Relaxed surfaces of La4Zn3O9 (Pnma)

Miller indices refer to the conventional cell with roughly a = 5.6 Å, b = 28.4 Å, c = 5.8 Å. A slab's termination, or an adsorbate's site, needn't be the most stable one. Unless it was free, the lattice is the bulk crystal's, which may come from another functional.

A (100) slab with OH added as an adsorbate (1 H, 32 La, 73 O and 24 Zn atoms, net moment 0.5 μB), relaxed in r2SCAN with the first 92 atoms held:
130
Lattice="5.6953 0 0 0 28.3794 0 0 0 26.5911" pbc="T T F"
O 1.05 3.032 6.741
O 1.05 11.158 6.741
O 1.844 17.412 6.856
O 1.844 25.157 6.856
O 2.175 21.285 7.502
Zn 2.682 2.837 7.794
Zn 2.682 11.352 7.794
La 0.257 4.821 7.913
La 0.257 9.369 7.913
Zn 0.177 17.603 7.867
Zn 0.177 24.966 7.867
La 2.652 15.63 8.013
La 2.922 19.213 8.024
O 5.257 19.501 8.038
O 5.257 23.069 8.038
La 2.922 23.356 8.024
La 2.652 26.939 8.013
O 3.215 0.936 8.079
La 5.596 1.335 8.054
Zn 3.24 7.095 8.104
La 5.596 12.855 8.054
O 3.215 13.253 8.079
Zn 0.312 21.285 8.087
O 2.421 5.462 8.26
O 5.133 7.095 8.345
O 2.421 8.727 8.26
O 0.427 14.988 8.281
O 0.427 27.581 8.281
O 4.321 3.392 8.92
O 4.321 10.798 8.92
O 4.237 17.081 9.024
O 4.237 25.488 9.024
O 1.458 2.992 9.391
O 1.458 11.198 9.391
O 1.322 17.529 9.502
O 1.322 25.04 9.502
O 0.661 21.285 10.138
Zn 5.379 7.095 10.442
O 3.298 19.577 10.458
O 3.298 22.992 10.458
O 5.296 0.86 10.621
La 2.754 4.907 10.574
La 2.754 9.283 10.574
O 5.296 13.329 10.621
La 0.077 15.601 10.64
La 0.077 26.968 10.64
La 2.925 1.411 10.697
Zn 5.689 3.124 10.655
Zn 5.689 11.066 10.655
La 2.925 12.779 10.697
O 2.448 15.05 10.716
Zn 2.842 17.314 10.682
Zn 2.842 25.255 10.682
O 2.448 27.519 10.716
La 5.601 19.097 10.763
La 5.601 23.472 10.763
O 0.451 5.387 10.879
O 0.451 8.803 10.879
Zn 2.531 21.285 10.895
O 3.508 7.095 11.199
O 4.183 3.383 11.954
O 4.183 10.807 11.954
O 4.325 17.101 12.013
O 4.325 25.468 12.013
O 1.37 2.911 12.078
O 1.37 11.278 12.078
O 1.512 17.572 12.137
O 1.512 24.997 12.137
O 2.187 21.285 12.892
Zn 3.164 7.095 13.196
O 5.245 19.577 13.212
O 5.245 22.992 13.212
La 0.094 4.907 13.328
La 0.094 9.283 13.328
O 3.247 0.86 13.375
Zn 2.854 3.124 13.409
Zn 2.854 11.066 13.409
O 3.247 13.329 13.375
La 2.77 15.601 13.394
Zn 0.006 17.314 13.436
Zn 0.006 25.255 13.436
La 2.77 26.968 13.394
La 5.618 1.411 13.451
La 5.618 12.779 13.451
O 0.4 15.05 13.47
La 2.942 19.097 13.517
La 2.942 23.472 13.517
O 0.4 27.519 13.47
O 2.397 5.387 13.633
O 2.397 8.803 13.633
Zn 0.316 21.285 13.649
O 5.035 7.095 13.953
O 4.371 3.346 14.578
O 4.367 10.839 14.575
O 4.221 17.078 14.642
O 4.22 25.412 14.665
O 1.456 2.898 15.039
O 1.456 11.293 15.025
O 1.359 17.612 15.146
O 1.354 24.982 15.138
O 0.605 21.346 15.544
O 5.26 0.801 15.799
O 5.265 13.375 15.802
O 3.38 19.659 15.787
O 3.286 22.856 15.851
O 0.424 5.306 16.048
Zn 5.378 7.103 16.003
O 0.419 8.9 16.047
O 2.482 15.152 16.002
La 0.087 15.584 16.038
La 0.086 26.996 16.045
O 2.483 27.427 15.996
La 3.04 1.401 16.07
La 2.765 5.02 16.074
La 2.761 9.183 16.076
La 3.034 12.814 16.064
Zn 5.51 3.397 16.214
Zn 5.505 10.818 16.209
Zn 3.032 17.141 16.249
La 5.439 23.424 16.22
Zn 3.007 25.481 16.269
La 5.543 19.189 16.353
Zn 2.419 21.217 16.371
O 3.509 7.099 16.571
O 3.845 3.217 17.216
O 3.837 10.983 17.209
O 4.656 17.225 17.304
O 4.639 25.356 17.311
O 1.257 20.658 17.924
H 1.657 20.44 18.769

A (100) slab with OH added as an adsorbate (1 H, 32 La, 73 O and 24 Zn atoms, net moment 0.3 μB), relaxed in r2SCAN with the first 92 atoms held:
130
Lattice="5.6953 0 0 0 28.3794 0 0 0 26.5911" pbc="T T F"
O 1.05 3.032 6.741
O 1.05 11.158 6.741
O 1.844 17.412 6.856
O 1.844 25.157 6.856
O 2.175 21.285 7.502
Zn 2.682 2.837 7.794
Zn 2.682 11.352 7.794
La 0.257 4.821 7.913
La 0.257 9.369 7.913
Zn 0.177 17.603 7.867
Zn 0.177 24.966 7.867
La 2.652 15.63 8.013
La 2.922 19.213 8.024
O 5.257 19.501 8.038
O 5.257 23.069 8.038
La 2.922 23.356 8.024
La 2.652 26.939 8.013
O 3.215 0.936 8.079
La 5.596 1.335 8.054
Zn 3.24 7.095 8.104
La 5.596 12.855 8.054
O 3.215 13.253 8.079
Zn 0.312 21.285 8.087
O 2.421 5.462 8.26
O 5.133 7.095 8.345
O 2.421 8.727 8.26
O 0.427 14.988 8.281
O 0.427 27.581 8.281
O 4.321 3.392 8.92
O 4.321 10.798 8.92
O 4.237 17.081 9.024
O 4.237 25.488 9.024
O 1.458 2.992 9.391
O 1.458 11.198 9.391
O 1.322 17.529 9.502
O 1.322 25.04 9.502
O 0.661 21.285 10.138
Zn 5.379 7.095 10.442
O 3.298 19.577 10.458
O 3.298 22.992 10.458
O 5.296 0.86 10.621
La 2.754 4.907 10.574
La 2.754 9.283 10.574
O 5.296 13.329 10.621
La 0.077 15.601 10.64
La 0.077 26.968 10.64
La 2.925 1.411 10.697
Zn 5.689 3.124 10.655
Zn 5.689 11.066 10.655
La 2.925 12.779 10.697
O 2.448 15.05 10.716
Zn 2.842 17.314 10.682
Zn 2.842 25.255 10.682
O 2.448 27.519 10.716
La 5.601 19.097 10.763
La 5.601 23.472 10.763
O 0.451 5.387 10.879
O 0.451 8.803 10.879
Zn 2.531 21.285 10.895
O 3.508 7.095 11.199
O 4.183 3.383 11.954
O 4.183 10.807 11.954
O 4.325 17.101 12.013
O 4.325 25.468 12.013
O 1.37 2.911 12.078
O 1.37 11.278 12.078
O 1.512 17.572 12.137
O 1.512 24.997 12.137
O 2.187 21.285 12.892
Zn 3.164 7.095 13.196
O 5.245 19.577 13.212
O 5.245 22.992 13.212
La 0.094 4.907 13.328
La 0.094 9.283 13.328
O 3.247 0.86 13.375
Zn 2.854 3.124 13.409
Zn 2.854 11.066 13.409
O 3.247 13.329 13.375
La 2.77 15.601 13.394
Zn 0.006 17.314 13.436
Zn 0.006 25.255 13.436
La 2.77 26.968 13.394
La 5.618 1.411 13.451
La 5.618 12.779 13.451
O 0.4 15.05 13.47
La 2.942 19.097 13.517
La 2.942 23.472 13.517
O 0.4 27.519 13.47
O 2.397 5.387 13.633
O 2.397 8.803 13.633
Zn 0.316 21.285 13.649
O 5.035 7.095 13.953
O 4.37 3.347 14.575
O 4.37 10.843 14.575
O 4.211 17.106 14.644
O 4.211 25.457 14.646
O 1.456 2.894 15.034
O 1.456 11.296 15.034
O 1.346 17.641 15.173
O 1.345 24.93 15.172
O 0.639 21.292 15.503
O 5.258 0.794 15.799
O 5.258 13.396 15.798
O 3.357 19.687 15.855
O 3.349 22.882 15.863
O 0.42 5.297 16.047
Zn 5.377 7.095 16.002
O 0.42 8.894 16.047
O 2.478 15.164 15.998
La 0.085 15.601 16.039
La 0.084 26.971 16.039
O 2.479 27.406 15.997
La 3.037 1.377 16.065
La 2.763 5.01 16.075
La 2.763 9.181 16.076
La 3.038 12.815 16.065
Zn 5.507 3.382 16.211
Zn 5.507 10.809 16.211
Zn 3.026 17.143 16.256
Zn 3.024 25.428 16.258
La 5.518 19.223 16.366
Zn 2.424 21.281 16.376
La 5.511 23.352 16.356
O 3.506 7.096 16.568
O 3.84 3.206 17.21
O 3.84 10.986 17.21
O 4.656 17.249 17.309
O 4.655 25.323 17.31
O 1.072 21.232 17.918
H 1.359 21.217 18.836

A (100) slab with OH added as an adsorbate (1 H, 32 La, 73 O and 24 Zn atoms, net moment 0.4 μB), relaxed in r2SCAN with the first 92 atoms held:
130
Lattice="5.6953 0 0 0 28.3794 0 0 0 26.5911" pbc="T T F"
O 1.05 3.032 6.741
O 1.05 11.158 6.741
O 1.844 17.412 6.856
O 1.844 25.157 6.856
O 2.175 21.285 7.502
Zn 2.682 2.837 7.794
Zn 2.682 11.352 7.794
La 0.257 4.821 7.913
La 0.257 9.369 7.913
Zn 0.177 17.603 7.867
Zn 0.177 24.966 7.867
La 2.652 15.63 8.013
La 2.922 19.213 8.024
O 5.257 19.501 8.038
O 5.257 23.069 8.038
La 2.922 23.356 8.024
La 2.652 26.939 8.013
O 3.215 0.936 8.079
La 5.596 1.335 8.054
Zn 3.24 7.095 8.104
La 5.596 12.855 8.054
O 3.215 13.253 8.079
Zn 0.312 21.285 8.087
O 2.421 5.462 8.26
O 5.133 7.095 8.345
O 2.421 8.727 8.26
O 0.427 14.988 8.281
O 0.427 27.581 8.281
O 4.321 3.392 8.92
O 4.321 10.798 8.92
O 4.237 17.081 9.024
O 4.237 25.488 9.024
O 1.458 2.992 9.391
O 1.458 11.198 9.391
O 1.322 17.529 9.502
O 1.322 25.04 9.502
O 0.661 21.285 10.138
Zn 5.379 7.095 10.442
O 3.298 19.577 10.458
O 3.298 22.992 10.458
O 5.296 0.86 10.621
La 2.754 4.907 10.574
La 2.754 9.283 10.574
O 5.296 13.329 10.621
La 0.077 15.601 10.64
La 0.077 26.968 10.64
La 2.925 1.411 10.697
Zn 5.689 3.124 10.655
Zn 5.689 11.066 10.655
La 2.925 12.779 10.697
O 2.448 15.05 10.716
Zn 2.842 17.314 10.682
Zn 2.842 25.255 10.682
O 2.448 27.519 10.716
La 5.601 19.097 10.763
La 5.601 23.472 10.763
O 0.451 5.387 10.879
O 0.451 8.803 10.879
Zn 2.531 21.285 10.895
O 3.508 7.095 11.199
O 4.183 3.383 11.954
O 4.183 10.807 11.954
O 4.325 17.101 12.013
O 4.325 25.468 12.013
O 1.37 2.911 12.078
O 1.37 11.278 12.078
O 1.512 17.572 12.137
O 1.512 24.997 12.137
O 2.187 21.285 12.892
Zn 3.164 7.095 13.196
O 5.245 19.577 13.212
O 5.245 22.992 13.212
La 0.094 4.907 13.328
La 0.094 9.283 13.328
O 3.247 0.86 13.375
Zn 2.854 3.124 13.409
Zn 2.854 11.066 13.409
O 3.247 13.329 13.375
La 2.77 15.601 13.394
Zn 0.006 17.314 13.436
Zn 0.006 25.255 13.436
La 2.77 26.968 13.394
La 5.618 1.411 13.451
La 5.618 12.779 13.451
O 0.4 15.05 13.47
La 2.942 19.097 13.517
La 2.942 23.472 13.517
O 0.4 27.519 13.47
O 2.397 5.387 13.633
O 2.397 8.803 13.633
Zn 0.316 21.285 13.649
O 5.035 7.095 13.953
O 4.369 3.348 14.576
O 4.369 10.841 14.576
O 4.204 17.087 14.637
O 4.204 25.483 14.637
O 1.455 2.896 15.034
O 1.455 11.294 15.034
O 1.341 17.64 15.182
O 1.341 24.933 15.179
O 0.757 21.286 15.545
O 5.257 0.79 15.795
O 5.256 13.401 15.795
O 3.341 19.61 15.835
O 3.337 22.966 15.838
O 0.422 5.297 16.047
Zn 5.377 7.094 16.003
O 0.422 8.891 16.048
O 2.471 15.152 16.002
La 0.08 15.607 16.031
Zn 2.609 21.287 16.006
La 0.081 26.962 16.031
O 2.472 27.417 16.002
La 3.039 1.377 16.066
La 2.764 5.009 16.076
La 2.764 9.18 16.076
La 3.039 12.812 16.066
Zn 5.508 3.383 16.211
Zn 5.508 10.805 16.211
Zn 3.014 17.123 16.246
Zn 3.014 25.446 16.245
La 5.488 19.249 16.48
La 5.487 23.323 16.479
O 3.507 7.094 16.569
O 3.844 3.208 17.211
O 3.844 10.981 17.211
O 4.634 17.255 17.317
O 4.634 25.316 17.317
O 5.36 21.287 17.969
H 4.983 21.286 18.853

A (100) slab (32 La, 72 O and 24 Zn atoms), relaxed in r2SCAN with the first 92 atoms held:
128
Lattice="5.6953 0 0 0 28.3794 0 0 0 26.5911" pbc="T T F"
O 1.05 3.032 6.741
O 1.05 11.158 6.741
O 1.844 17.412 6.856
O 1.844 25.157 6.856
O 2.175 21.285 7.502
Zn 2.682 2.837 7.794
Zn 2.682 11.352 7.794
La 0.257 4.821 7.913
La 0.257 9.369 7.913
Zn 0.177 17.603 7.867
Zn 0.177 24.966 7.867
La 2.652 15.63 8.013
La 2.922 19.213 8.024
O 5.257 19.501 8.038
O 5.257 23.069 8.038
La 2.922 23.356 8.024
La 2.652 26.939 8.013
O 3.215 0.936 8.079
La 5.596 1.335 8.054
Zn 3.24 7.095 8.104
La 5.596 12.855 8.054
O 3.215 13.253 8.079
Zn 0.312 21.285 8.087
O 2.421 5.462 8.26
O 5.133 7.095 8.345
O 2.421 8.727 8.26
O 0.427 14.988 8.281
O 0.427 27.581 8.281
O 4.321 3.392 8.92
O 4.321 10.798 8.92
O 4.237 17.081 9.024
O 4.237 25.488 9.024
O 1.458 2.992 9.391
O 1.458 11.198 9.391
O 1.322 17.529 9.502
O 1.322 25.04 9.502
O 0.661 21.285 10.138
Zn 5.379 7.095 10.442
O 3.298 19.577 10.458
O 3.298 22.992 10.458
O 5.296 0.86 10.621
La 2.754 4.907 10.574
La 2.754 9.283 10.574
O 5.296 13.329 10.621
La 0.077 15.601 10.64
La 0.077 26.968 10.64
La 2.925 1.411 10.697
Zn 5.689 3.124 10.655
Zn 5.689 11.066 10.655
La 2.925 12.779 10.697
O 2.448 15.05 10.716
Zn 2.842 17.314 10.682
Zn 2.842 25.255 10.682
O 2.448 27.519 10.716
La 5.601 19.097 10.763
La 5.601 23.472 10.763
O 0.451 5.387 10.879
O 0.451 8.803 10.879
Zn 2.531 21.285 10.895
O 3.508 7.095 11.199
O 4.183 3.383 11.954
O 4.183 10.807 11.954
O 4.325 17.101 12.013
O 4.325 25.468 12.013
O 1.37 2.911 12.078
O 1.37 11.278 12.078
O 1.512 17.572 12.137
O 1.512 24.997 12.137
O 2.187 21.285 12.892
Zn 3.164 7.095 13.196
O 5.245 19.577 13.212
O 5.245 22.992 13.212
La 0.094 4.907 13.328
La 0.094 9.283 13.328
O 3.247 0.86 13.375
Zn 2.854 3.124 13.409
Zn 2.854 11.066 13.409
O 3.247 13.329 13.375
La 2.77 15.601 13.394
Zn 0.006 17.314 13.436
Zn 0.006 25.255 13.436
La 2.77 26.968 13.394
La 5.618 1.411 13.451
La 5.618 12.779 13.451
O 0.4 15.05 13.47
La 2.942 19.097 13.517
La 2.942 23.472 13.517
O 0.4 27.519 13.47
O 2.397 5.387 13.633
O 2.397 8.803 13.633
Zn 0.316 21.285 13.649
O 5.035 7.095 13.953
O 4.374 3.339 14.59
O 4.374 10.852 14.59
O 4.238 17.178 14.7
O 4.239 25.392 14.701
O 1.458 2.892 15.065
O 1.46 11.295 15.066
O 1.378 17.579 15.171
O 1.377 24.987 15.172
O 5.267 0.796 15.81
O 5.268 13.391 15.808
O 3.279 19.652 15.83
O 0.565 21.285 15.752
O 3.278 22.919 15.832
Zn 5.384 7.095 16.004
O 2.48 15.125 16.017
La 0.1 15.523 16.038
Zn 2.46 21.286 15.985
La 0.098 27.043 16.039
O 2.479 27.443 16.011
La 3.042 1.438 16.078
La 2.771 5.022 16.068
O 0.437 5.31 16.055
O 0.438 8.879 16.054
La 2.772 9.167 16.068
La 3.044 12.748 16.079
Zn 5.517 3.413 16.225
Zn 5.519 10.777 16.226
La 5.44 19.009 16.181
La 5.44 23.558 16.183
Zn 3.015 17.023 16.298
Zn 3.013 25.541 16.297
O 3.52 7.094 16.582
O 3.849 3.221 17.234
O 3.853 10.969 17.237
O 4.644 17.224 17.353
O 4.642 25.345 17.355

A (100) slab with OH added as an adsorbate (1 H, 32 La, 73 O and 24 Zn atoms, net moment 1 μB), relaxed in HSE06+D4 with the first 92 atoms held:
130
Lattice="5.6953 0 0 0 28.3794 0 0 0 26.5911" pbc="T T F"
O 1.05 3.032 6.741
O 1.05 11.158 6.741
O 1.844 17.412 6.856
O 1.844 25.157 6.856
O 2.175 21.285 7.502
Zn 2.682 2.837 7.794
Zn 2.682 11.352 7.794
La 0.257 4.821 7.913
La 0.257 9.369 7.913
Zn 0.177 17.603 7.867
Zn 0.177 24.966 7.867
La 2.652 15.63 8.013
La 2.922 19.213 8.024
O 5.257 19.501 8.038
O 5.257 23.069 8.038
La 2.922 23.356 8.024
La 2.652 26.939 8.013
O 3.215 0.936 8.079
La 5.596 1.335 8.054
Zn 3.24 7.095 8.104
La 5.596 12.855 8.054
O 3.215 13.253 8.079
Zn 0.312 21.285 8.087
O 2.421 5.462 8.26
O 5.133 7.095 8.345
O 2.421 8.727 8.26
O 0.427 14.988 8.281
O 0.427 27.581 8.281
O 4.321 3.392 8.92
O 4.321 10.798 8.92
O 4.237 17.081 9.024
O 4.237 25.488 9.024
O 1.458 2.992 9.391
O 1.458 11.198 9.391
O 1.322 17.529 9.502
O 1.322 25.04 9.502
O 0.661 21.285 10.138
Zn 5.379 7.095 10.442
O 3.298 19.577 10.458
O 3.298 22.992 10.458
O 5.296 0.86 10.621
La 2.754 4.907 10.574
La 2.754 9.283 10.574
O 5.296 13.329 10.621
La 0.077 15.601 10.64
La 0.077 26.968 10.64
La 2.925 1.411 10.697
Zn 5.689 3.124 10.655
Zn 5.689 11.066 10.655
La 2.925 12.779 10.697
O 2.448 15.05 10.716
Zn 2.842 17.314 10.682
Zn 2.842 25.255 10.682
O 2.448 27.519 10.716
La 5.601 19.097 10.763
La 5.601 23.472 10.763
O 0.451 5.387 10.879
O 0.451 8.803 10.879
Zn 2.531 21.285 10.895
O 3.508 7.095 11.199
O 4.183 3.383 11.954
O 4.183 10.807 11.954
O 4.325 17.101 12.013
O 4.325 25.468 12.013
O 1.37 2.911 12.078
O 1.37 11.278 12.078
O 1.512 17.572 12.137
O 1.512 24.997 12.137
O 2.187 21.285 12.892
Zn 3.164 7.095 13.196
O 5.245 19.577 13.212
O 5.245 22.992 13.212
La 0.094 4.907 13.328
La 0.094 9.283 13.328
O 3.247 0.86 13.375
Zn 2.854 3.124 13.409
Zn 2.854 11.066 13.409
O 3.247 13.329 13.375
La 2.77 15.601 13.394
Zn 0.006 17.314 13.436
Zn 0.006 25.255 13.436
La 2.77 26.968 13.394
La 5.618 1.411 13.451
La 5.618 12.779 13.451
O 0.4 15.05 13.47
La 2.942 19.097 13.517
La 2.942 23.472 13.517
O 0.4 27.519 13.47
O 2.397 5.387 13.633
O 2.397 8.803 13.633
Zn 0.316 21.285 13.649
O 5.035 7.095 13.953
O 4.382 10.838 14.548
O 4.404 3.359 14.553
O 4.202 17.049 14.617
O 4.199 25.409 14.641
O 1.455 11.304 14.989
O 1.474 2.883 15.052
O 1.348 17.609 15.133
O 1.347 24.983 15.098
O 0.584 21.352 15.561
O 3.397 19.652 15.735
O 5.241 0.782 15.759
O 5.247 13.375 15.767
O 3.274 22.844 15.809
La 3.05 1.404 16.035
La 2.758 5.007 16.039
O 0.444 5.316 16.037
Zn 5.362 7.099 15.986
O 0.423 8.909 16.025
La 2.744 9.172 16.045
La 3.037 12.823 16.014
O 2.457 15.136 15.968
La 0.087 15.583 15.992
La 0.095 27.004 15.998
O 2.458 27.428 15.966
La 5.413 23.445 16.134
Zn 5.509 3.417 16.202
Zn 5.489 10.803 16.196
Zn 3.033 17.118 16.233
La 5.543 19.171 16.317
Zn 2.414 21.192 16.337
Zn 3.01 25.509 16.255
O 3.488 7.105 16.531
O 3.821 3.218 17.18
O 3.802 10.978 17.161
O 4.674 17.203 17.265
O 4.664 25.36 17.264
O 1.32 20.476 17.888
H 1.755 20.192 18.692

A (100) slab with OH added as an adsorbate (1 H, 32 La, 73 O and 24 Zn atoms, net moment 1 μB), relaxed in HSE06+D4 with the first 92 atoms held:
130
Lattice="5.6953 0 0 0 28.3794 0 0 0 26.5911" pbc="T T F"
O 1.05 3.032 6.741
O 1.05 11.158 6.741
O 1.844 17.412 6.856
O 1.844 25.157 6.856
O 2.175 21.285 7.502
Zn 2.682 2.837 7.794
Zn 2.682 11.352 7.794
La 0.257 4.821 7.913
La 0.257 9.369 7.913
Zn 0.177 17.603 7.867
Zn 0.177 24.966 7.867
La 2.652 15.63 8.013
La 2.922 19.213 8.024
O 5.257 19.501 8.038
O 5.257 23.069 8.038
La 2.922 23.356 8.024
La 2.652 26.939 8.013
O 3.215 0.936 8.079
La 5.596 1.335 8.054
Zn 3.24 7.095 8.104
La 5.596 12.855 8.054
O 3.215 13.253 8.079
Zn 0.312 21.285 8.087
O 2.421 5.462 8.26
O 5.133 7.095 8.345
O 2.421 8.727 8.26
O 0.427 14.988 8.281
O 0.427 27.581 8.281
O 4.321 3.392 8.92
O 4.321 10.798 8.92
O 4.237 17.081 9.024
O 4.237 25.488 9.024
O 1.458 2.992 9.391
O 1.458 11.198 9.391
O 1.322 17.529 9.502
O 1.322 25.04 9.502
O 0.661 21.285 10.138
Zn 5.379 7.095 10.442
O 3.298 19.577 10.458
O 3.298 22.992 10.458
O 5.296 0.86 10.621
La 2.754 4.907 10.574
La 2.754 9.283 10.574
O 5.296 13.329 10.621
La 0.077 15.601 10.64
La 0.077 26.968 10.64
La 2.925 1.411 10.697
Zn 5.689 3.124 10.655
Zn 5.689 11.066 10.655
La 2.925 12.779 10.697
O 2.448 15.05 10.716
Zn 2.842 17.314 10.682
Zn 2.842 25.255 10.682
O 2.448 27.519 10.716
La 5.601 19.097 10.763
La 5.601 23.472 10.763
O 0.451 5.387 10.879
O 0.451 8.803 10.879
Zn 2.531 21.285 10.895
O 3.508 7.095 11.199
O 4.183 3.383 11.954
O 4.183 10.807 11.954
O 4.325 17.101 12.013
O 4.325 25.468 12.013
O 1.37 2.911 12.078
O 1.37 11.278 12.078
O 1.512 17.572 12.137
O 1.512 24.997 12.137
O 2.187 21.285 12.892
Zn 3.164 7.095 13.196
O 5.245 19.577 13.212
O 5.245 22.992 13.212
La 0.094 4.907 13.328
La 0.094 9.283 13.328
O 3.247 0.86 13.375
Zn 2.854 3.124 13.409
Zn 2.854 11.066 13.409
O 3.247 13.329 13.375
La 2.77 15.601 13.394
Zn 0.006 17.314 13.436
Zn 0.006 25.255 13.436
La 2.77 26.968 13.394
La 5.618 1.411 13.451
La 5.618 12.779 13.451
O 0.4 15.05 13.47
La 2.942 19.097 13.517
La 2.942 23.472 13.517
O 0.4 27.519 13.47
O 2.397 5.387 13.633
O 2.397 8.803 13.633
Zn 0.316 21.285 13.649
O 5.035 7.095 13.953
O 4.395 3.357 14.551
O 4.393 10.839 14.551
O 4.183 17.067 14.612
O 4.183 25.498 14.613
O 1.464 2.882 15.025
O 1.462 11.309 15.017
O 1.327 17.65 15.171
O 1.328 24.917 15.169
O 0.752 21.28 15.548
O 5.234 0.772 15.757
O 5.234 13.416 15.758
O 3.354 19.613 15.79
O 3.355 22.948 15.786
La 3.043 1.375 16.023
La 2.751 5.006 16.041
O 0.435 5.301 16.032
Zn 5.361 7.094 15.985
O 0.43 8.893 16.026
La 2.749 9.179 16.042
La 3.042 12.817 16.021
O 2.442 15.147 15.965
La 0.08 15.61 15.986
Zn 2.599 21.281 15.981
La 0.081 26.961 15.986
O 2.442 27.421 15.967
Zn 5.499 3.404 16.2
Zn 5.495 10.786 16.198
Zn 3.01 17.104 16.228
Zn 3.01 25.469 16.229
La 5.468 23.322 16.445
O 3.485 7.097 16.527
La 5.468 19.248 16.451
O 3.813 3.209 17.17
O 3.812 10.98 17.17
O 4.644 17.245 17.28
O 4.645 25.321 17.277
O 5.304 21.285 17.932
H 4.931 21.287 18.814

A (100) slab (32 La, 72 O and 24 Zn atoms), relaxed in HSE06+D4 with the first 92 atoms held:
128
Lattice="5.6953 0 0 0 28.3794 0 0 0 26.5911" pbc="T T F"
O 1.05 3.032 6.741
O 1.05 11.158 6.741
O 1.844 17.412 6.856
O 1.844 25.157 6.856
O 2.175 21.285 7.502
Zn 2.682 2.837 7.794
Zn 2.682 11.352 7.794
La 0.257 4.821 7.913
La 0.257 9.369 7.913
Zn 0.177 17.603 7.867
Zn 0.177 24.966 7.867
La 2.652 15.63 8.013
La 2.922 19.213 8.024
O 5.257 19.501 8.038
O 5.257 23.069 8.038
La 2.922 23.356 8.024
La 2.652 26.939 8.013
O 3.215 0.936 8.079
La 5.596 1.335 8.054
Zn 3.24 7.095 8.104
La 5.596 12.855 8.054
O 3.215 13.253 8.079
Zn 0.312 21.285 8.087
O 2.421 5.462 8.26
O 5.133 7.095 8.345
O 2.421 8.727 8.26
O 0.427 14.988 8.281
O 0.427 27.581 8.281
O 4.321 3.392 8.92
O 4.321 10.798 8.92
O 4.237 17.081 9.024
O 4.237 25.488 9.024
O 1.458 2.992 9.391
O 1.458 11.198 9.391
O 1.322 17.529 9.502
O 1.322 25.04 9.502
O 0.661 21.285 10.138
Zn 5.379 7.095 10.442
O 3.298 19.577 10.458
O 3.298 22.992 10.458
O 5.296 0.86 10.621
La 2.754 4.907 10.574
La 2.754 9.283 10.574
O 5.296 13.329 10.621
La 0.077 15.601 10.64
La 0.077 26.968 10.64
La 2.925 1.411 10.697
Zn 5.689 3.124 10.655
Zn 5.689 11.066 10.655
La 2.925 12.779 10.697
O 2.448 15.05 10.716
Zn 2.842 17.314 10.682
Zn 2.842 25.255 10.682
O 2.448 27.519 10.716
La 5.601 19.097 10.763
La 5.601 23.472 10.763
O 0.451 5.387 10.879
O 0.451 8.803 10.879
Zn 2.531 21.285 10.895
O 3.508 7.095 11.199
O 4.183 3.383 11.954
O 4.183 10.807 11.954
O 4.325 17.101 12.013
O 4.325 25.468 12.013
O 1.37 2.911 12.078
O 1.37 11.278 12.078
O 1.512 17.572 12.137
O 1.512 24.997 12.137
O 2.187 21.285 12.892
Zn 3.164 7.095 13.196
O 5.245 19.577 13.212
O 5.245 22.992 13.212
La 0.094 4.907 13.328
La 0.094 9.283 13.328
O 3.247 0.86 13.375
Zn 2.854 3.124 13.409
Zn 2.854 11.066 13.409
O 3.247 13.329 13.375
La 2.77 15.601 13.394
Zn 0.006 17.314 13.436
Zn 0.006 25.255 13.436
La 2.77 26.968 13.394
La 5.618 1.411 13.451
La 5.618 12.779 13.451
O 0.4 15.05 13.47
La 2.942 19.097 13.517
La 2.942 23.472 13.517
O 0.4 27.519 13.47
O 2.397 5.387 13.633
O 2.397 8.803 13.633
Zn 0.316 21.285 13.649
O 5.035 7.095 13.953
O 4.398 3.343 14.563
O 4.398 10.847 14.563
O 4.215 17.174 14.678
O 4.215 25.396 14.678
O 1.468 2.879 15.051
O 1.468 11.31 15.051
O 1.36 17.591 15.154
O 1.36 24.978 15.154
O 5.249 0.785 15.771
O 5.249 13.405 15.771
O 3.28 19.659 15.791
O 0.555 21.285 15.761
O 3.28 22.91 15.791
La 3.05 1.437 16.034
La 2.758 5.022 16.036
O 0.448 5.31 16.038
Zn 5.369 7.095 15.987
O 0.448 8.88 16.038
La 2.758 9.168 16.036
La 3.05 12.753 16.034
O 2.454 15.125 15.981
La 0.102 15.525 15.991
Zn 2.446 21.285 15.977
La 0.102 27.044 15.991
O 2.454 27.444 15.981
La 5.424 19.008 16.132
La 5.424 23.562 16.132
Zn 5.509 3.429 16.208
Zn 5.509 10.761 16.208
Zn 3.014 17.011 16.278
Zn 3.014 25.559 16.278
O 3.498 7.095 16.54
O 3.822 3.222 17.191
O 3.822 10.968 17.191
O 4.665 17.222 17.308
O 4.665 25.347 17.308
